Relaxed crystal structures

Ba2PbB6O12 (R-3), relaxed in r2SCAN:
{"group": "R-3", "cell": {"a": 7.23, "c": 18.664}, "sites": [["Ba", "6c", 0, 0, 0.2033], ["Pb", "3a", 0, 0, 0], ["B", "18f", 0.0393, 0.2134, 0.5801], ["O", "18f", 0.006, 0.2632, 0.9077], ["O", "18f", 0.0377, 0.2069, 0.4174]]}

Ba2SnB6O12 (R-3), relaxed in r2SCAN:
{"group": "R-3", "cell": {"a": 7.21, "c": 18.406}, "sites": [["Ba", "6c", 0, 0, 0.2049], ["Sn", "3a", 0, 0, 0], ["B", "18f", 0.0422, 0.215, 0.5812], ["O", "18f", 0.0037, 0.2579, 0.9086], ["O", "18f", 0.0404, 0.2083, 0.4162]]}

Ba2SnB6S12 (R-3), relaxed in r2SCAN:
{"group": "R-3", "cell": {"a": 8.793, "c": 21.328}, "sites": [["Ba", "6c", 0, 0, 0.2043], ["Sn", "3a", 0, 0, 0], ["B", "18f", 0.0412, 0.2172, 0.5843], ["S", "18f", 0.0292, 0.2632, 0.9106], ["S", "18f", 0.0437, 0.231, 0.4117]]}

Ba2SrB6S12 (R-3), relaxed in r2SCAN:
{"group": "R-3", "cell": {"a": 8.824, "c": 22.046}, "sites": [["Ba", "6c", 0, 0, 0.2003], ["Sr", "3a", 0, 0, 0], ["B", "18f", 0.0368, 0.2151, 0.5823], ["S", "18f", 0.0327, 0.2706, 0.9094], ["S", "18f", 0.039, 0.2287, 0.4143]]}

Ba2SnB6O6S6 (R-3), relaxed in r2SCAN:
{"group": "R-3", "cell": {"a": 8.253, "c": 21.813}, "sites": [["Ba", "6c", 0, 0, 0.1969], ["Sn", "3a", 0, 0, 0], ["B", "18f", 0.0282, 0.1815, 0.5791], ["S", "18f", 0.0217, 0.2755, 0.9128], ["O", "18f", 0.0274, 0.1786, 0.4215]]}

Tl2SnB6O12 (R-3), relaxed in r2SCAN:
{"group": "R-3", "cell": {"a": 7.183, "c": 17.3}, "sites": [["Tl", "6c", 0, 0, 0.212], ["Sn", "3a", 0, 0, 0], ["B", "18f", 0.0623, 0.2196, 0.5926], ["O", "18f", -0.0217, 0.2189, 0.9298], ["O", "18f", 0.0603, 0.2141, 0.4104]]}

In2SnB6O12 (R-3), relaxed in r2SCAN:
{"group": "R-3", "cell": {"a": 7.205, "c": 17.062}, "sites": [["In", "6c", 0, 0, 0.209], ["Sn", "3a", 0, 0, 0], ["B", "18f", 0.0644, 0.2192, 0.5916], ["O", "18f", -0.0265, 0.2138, 0.928], ["O", "18f", 0.0625, 0.214, 0.4114]]}

In2SiB6O12 (R-3), relaxed in r2SCAN:
{"group": "R-3", "cell": {"a": 6.956, "c": 16.975}, "sites": [["In", "6c", 0, 0, 0.2], ["Si", "3a", 0, 0, 0], ["B", "18f", 0.0765, 0.2291, 0.5986], ["O", "18f", -0.03, 0.1916, 0.9382], ["O", "18f", 0.0738, 0.2232, 0.4067]]}
